Relaxed surfaces of BaNbO2N (P4/mmm)

Miller indices refer to the conventional cell with roughly a = 4.2 Å, c = 4.2 Å. A slab's termination, or an adsorbate's site, needn't be the most stable one. Unless it was free, the lattice is the bulk crystal's, which may come from another functional.

A (201) slab (12 Ba, 12 N, 12 Nb and 24 O atoms), relaxed in r2SCAN+rVV10 with the first 24 atoms held:
60
Lattice="8.21 0 0 0 9.1537 0 0 0 26.8072" pbc="T T F"
N 2.053 2.736 11.569
N 6.158 2.736 11.569
Ba 0 7.313 11.569
Ba 4.105 7.313 11.569
O 0 4.564 12.486
Nb 2.053 4.564 12.486
O 4.105 4.564 12.486
Nb 6.158 4.564 12.486
O 2.053 9.141 12.486
O 6.158 9.141 12.486
Ba 0 1.815 13.404
Ba 4.105 1.815 13.404
N 2.053 6.392 13.404
N 6.158 6.392 13.404
O 2.053 3.644 14.321
O 6.158 3.644 14.321
O 0 8.221 14.321
Nb 2.053 8.221 14.321
O 4.105 8.221 14.321
Nb 6.158 8.221 14.321
N 2.053 0.895 15.238
N 6.158 0.895 15.238
Ba 0 5.472 15.238
Ba 4.105 5.472 15.238
O 6.376 7.425 7.08
Ba 8.041 0.087 7.92
O 4.093 6.086 8.635
N 0.181 6.217 8.615
Nb 6.107 6.693 8.693
O 1.892 1.886 8.908
O 6.317 1.866 8.925
Nb 2.037 6.529 8.982
Ba 4.136 3.594 9.656
Ba 8.168 3.686 9.75
N 2.03 8.204 9.651
N 6.229 8.175 9.747
Nb 6.085 1.04 10.61
Nb 2.012 1.058 10.569
O 2.096 5.412 10.609
O 6.151 5.35 10.599
O 0.011 0.855 10.703
O 4.11 0.927 10.677
O 0.005 2.704 16.13
O 4.116 2.776 16.104
Nb 1.98 2.591 16.197
Nb 6.117 2.573 16.239
O 2.046 7.434 16.208
O 6.201 7.372 16.199
N 2.124 4.61 17.06
Ba 4.063 9.098 17.058
Ba 0.031 0.037 17.151
N 6.135 4.581 17.156
Nb 6.142 6.255 17.825
O 5.997 1.745 17.899
O 2.212 1.765 17.882
Nb 2.002 6.092 18.114
N 4.286 6.568 18.192
O 8.198 6.699 18.173
Ba 3.936 3.544 18.887
O 2.271 5.36 19.728

A (201) slab (6 Ba, 6 N, 6 Nb and 12 O atoms), relaxed in r2SCAN+rVV10 with the first 10 atoms held:
30
Lattice="4.105 0 0 0 9.1537 0 0 0 25.89" pbc="T T F"
O 0 4.564 11.569
Nb 2.053 4.564 11.569
O 2.053 9.141 11.569
Ba 0 1.815 12.486
N 2.053 6.392 12.486
O 2.053 3.644 13.404
O 0 8.221 13.404
Nb 2.053 8.221 13.404
N 2.053 0.895 14.321
Ba 0 5.472 14.321
O 0 6.204 7.589
O 2.053 1.944 8.026
Nb 2.053 6.539 8.008
Ba 0 3.521 8.69
N 2.053 8.091 8.772
O 2.053 5.388 9.518
Nb 2.053 1.079 9.654
O 0 0.89 9.77
N 2.053 2.752 10.605
Ba 0 7.432 10.758
O 2.053 7.319 15.174
O 0 2.705 15.312
Nb 2.053 2.576 15.426
N 2.053 4.267 16.576
Ba 0 9.018 16.618
O 0 6.191 16.765
Nb 2.053 6.35 16.911
O 2.053 1.602 17.07
Ba 0 3.564 17.927
N 2.053 7.492 18.242

A (211) slab (14 Ba, 14 N, 14 Nb and 28 O atoms), relaxed in r2SCAN+rVV10 with the first 26 atoms held:
70
Lattice="5.7953 0 0 0.0401 14.2037 0 0 0 27.5243" pbc="T T F"
Ba 0.02 2.356 12.087
O 2.918 2.356 12.087
Nb 0.03 5.907 12.087
Ba 0.04 9.458 12.087
O 2.938 9.458 12.087
Nb 0.05 13.009 12.087
O 1.484 7.09 12.925
N 4.382 7.09 12.925
O 1.504 14.191 12.925
N 4.402 14.191 12.925
Nb 2.918 1.17 13.762
O 0.03 4.721 13.762
Ba 2.928 4.721 13.762
Nb 2.938 8.272 13.762
O 0.05 11.823 13.762
Ba 2.948 11.823 13.762
N 1.474 2.352 14.6
O 4.372 2.352 14.6
N 1.494 9.454 14.6
O 4.392 9.454 14.6
Nb 0.03 3.535 15.437
Ba 0.04 7.085 15.437
O 2.938 7.085 15.437
Nb 0.05 10.636 15.437
Ba 0.06 14.187 15.437
O 2.958 14.187 15.437
O 5.611 0.237 7.526
N 5.587 7.393 7.571
Ba 5.763 4.991 8.493
Ba 0.041 12.023 8.577
Nb 0.008 1.35 8.945
O 3.037 4.952 8.886
O 3.078 12.102 8.88
Nb 5.811 8.444 8.975
O 1.545 9.649 9.288
N 4.358 2.374 9.427
O 1.539 2.461 9.354
N 4.311 9.524 9.52
Nb 2.947 10.817 10.193
Nb 2.872 3.744 10.259
O 0.065 0.031 10.352
O 0.117 7.074 10.393
Ba 2.953 7.193 10.427
Ba 2.937 0.058 10.491
N 1.502 4.717 11.232
O 4.445 4.738 11.239
N 1.413 11.854 11.197
O 4.379 11.917 11.261
O 1.411 4.703 16.285
N 4.353 4.725 16.292
O 1.516 11.729 16.263
N 4.483 11.792 16.327
Ba 2.919 9.384 17.034
Ba 2.902 2.249 17.098
O 5.739 2.368 17.131
O 5.79 9.411 17.172
Nb 2.983 5.698 17.265
Nb 2.949 12.829 17.332
N 1.584 14.122 18.004
N 1.498 7.068 18.097
O 4.317 6.981 18.17
O 4.35 13.996 18.236
Nb 0.044 0.998 18.549
O 2.818 4.49 18.638
Nb 0.052 8.092 18.579
O 2.817 11.544 18.645
Ba 0.059 11.623 18.947
Ba 0.093 4.451 19.031
N 0.269 2.049 19.954
O 0.244 9.205 19.998

A (112) slab (7 Ba, 7 N, 7 Nb and 14 O atoms), relaxed in r2SCAN+rVV10 with the first 13 atoms held:
35
Lattice="5.8054 0 0 0 7.1019 0 0 0 27.504" pbc="T T F"
Nb 0 1.162 12.08
Ba 0 4.713 12.08
N 2.903 4.713 12.08
O 1.451 7.077 12.916
O 4.354 7.077 12.916
N 0 2.34 13.752
Ba 2.903 2.34 13.752
Nb 2.903 5.891 13.752
O 1.451 4.705 14.588
O 4.354 4.705 14.588
Nb 0 3.518 15.424
Ba 0 7.069 15.424
N 2.903 7.069 15.424
O 5.804 6.742 7.431
Ba 0 2.02 8.47
N 2.902 2.045 8.855
Nb 0.001 5.703 8.902
O 1.484 4.561 9.318
O 4.326 4.557 9.321
Nb 2.903 3.288 10.148
N 0.001 6.977 10.262
Ba 2.903 6.91 10.466
O 1.402 2.25 11.189
O 4.401 2.248 11.19
O 1.402 2.43 16.315
O 4.401 2.432 16.314
Ba 2.903 4.872 17.038
N 0.001 4.805 17.242
Nb 2.903 1.392 17.356
O 1.484 0.119 18.186
O 4.326 0.123 18.183
N 2.902 2.635 18.649
Nb 0.001 6.079 18.602
Ba 0 2.66 19.034
O 5.804 5.04 20.073

A (100) slab (8 Ba, 8 N, 8 Nb and 16 O atoms), relaxed in r2SCAN+rVV10 with the first 16 atoms held:
40
Lattice="4.105 0 0 0 8.1816 0 0 0 32.22" pbc="T T F"
N 2.053 0 14.058
O 0 2.045 14.058
Nb 2.053 2.045 14.058
N 2.053 4.091 14.058
O 0 6.136 14.058
Nb 2.053 6.136 14.058
Ba 0 0 16.11
O 2.053 2.045 16.11
Ba 0 4.091 16.11
O 2.053 6.136 16.11
N 2.053 0 18.163
O 0 2.045 18.163
Nb 2.053 2.045 18.163
N 2.053 4.091 18.163
O 0 6.136 18.163
Nb 2.053 6.136 18.163
Ba 0 0.06 7.73
N 2.053 1.615 8.112
O 2.053 6.719 8.21
Nb 2.053 2.231 9.767
N 2.053 4.168 9.798
Nb 2.053 5.99 9.892
O 0 1.819 10.114
O 0 6.389 10.096
Ba 0 4.051 12.033
O 2.053 6.218 11.993
Ba 0 0.026 12.127
O 2.053 1.979 12.057
Ba 0 4.117 20.093
O 2.053 2.127 20.227
O 2.053 6.07 20.163
Ba 0 8.142 20.187
O 0 2.298 22.124
O 0 5.91 22.106
Nb 2.053 1.899 22.329
N 2.053 0.077 22.422
Nb 2.053 6.322 22.453
O 2.053 2.628 24.01
N 2.053 5.706 24.108
Ba 0 4.151 24.49

A (201) slab (18 Ba, 18 N, 18 Nb and 36 O atoms), relaxed in r2SCAN+rVV10 with the first 34 atoms held:
90
Lattice="8.21 0 0 0 9.1537 0 0 0 32.3109" pbc="T T F"
Ba 0 1.815 13.404
Ba 4.105 1.815 13.404
N 2.053 6.392 13.404
N 6.158 6.392 13.404
O 2.053 3.644 14.321
O 6.158 3.644 14.321
O 0 8.221 14.321
Nb 2.053 8.221 14.321
O 4.105 8.221 14.321
Nb 6.158 8.221 14.321
N 2.053 0.895 15.238
N 6.158 0.895 15.238
Ba 0 5.472 15.238
Ba 4.105 5.472 15.238
O 0 2.723 16.155
Nb 2.053 2.723 16.155
O 4.105 2.723 16.155
Nb 6.158 2.723 16.155
O 2.053 7.3 16.155
O 6.158 7.3 16.155
N 2.053 4.551 17.073
N 6.158 4.551 17.073
Ba 0 9.128 17.073
Ba 4.105 9.128 17.073
O 2.053 1.803 17.99
O 6.158 1.803 17.99
O 0 6.38 17.99
Nb 2.053 6.38 17.99
O 4.105 6.38 17.99
Nb 6.158 6.38 17.99
Ba 0 3.631 18.907
Ba 4.105 3.631 18.907
N 2.053 8.208 18.907
N 6.158 8.208 18.907
O 6.38 7.493 7.051
Ba 8.071 0.121 7.937
O 4.1 6.097 8.639
N 0.157 6.217 8.626
Nb 6.12 6.721 8.643
O 1.886 1.904 8.911
O 6.322 1.904 8.933
Nb 2.026 6.523 9.002
Ba 4.115 3.608 9.659
N 2.021 8.194 9.651
N 6.229 8.169 9.737
Ba 8.186 3.703 9.782
Nb 2.038 1.106 10.587
Nb 6.115 1.09 10.621
O 6.138 5.34 10.62
O 2.106 5.407 10.631
O 0.008 0.847 10.727
O 4.113 0.915 10.697
Ba 4.125 7.423 11.52
N 2.078 2.715 11.582
N 6.18 2.689 11.624
Ba 8.16 7.398 11.563
O 0.031 4.573 12.471
O 4.108 4.556 12.485
Nb 6.084 4.679 12.459
O 2.062 9.052 12.522
O 6.146 9.073 12.533
Nb 2.006 4.655 12.558
Nb 6.111 0.791 19.753
O 0.003 0.89 19.825
O 4.136 0.873 19.84
O 2.041 5.527 19.778
O 6.167 5.548 19.789
Nb 1.979 0.768 19.852
N 6.183 2.732 20.729
N 2.075 2.758 20.687
Ba 4.055 7.202 20.748
Ba 0.02 7.177 20.791
O 0.008 4.531 21.614
O 4.113 4.6 21.584
O 6.211 0.039 21.68
O 2.033 0.107 21.691
Nb 6.143 4.34 21.724
Nb 2.01 4.356 21.69
Ba 4.081 1.744 22.529
N 2.124 6.431 22.574
Ba 0.01 1.838 22.651
N 6.126 6.406 22.66
Nb 6.131 8.077 23.309
O 2.217 3.542 23.378
O 5.991 3.542 23.4
Nb 2.015 7.88 23.668
N 4.262 8.383 23.685
O 8.205 8.503 23.671
Ba 3.966 5.326 24.374
O 2.275 7.108 25.26
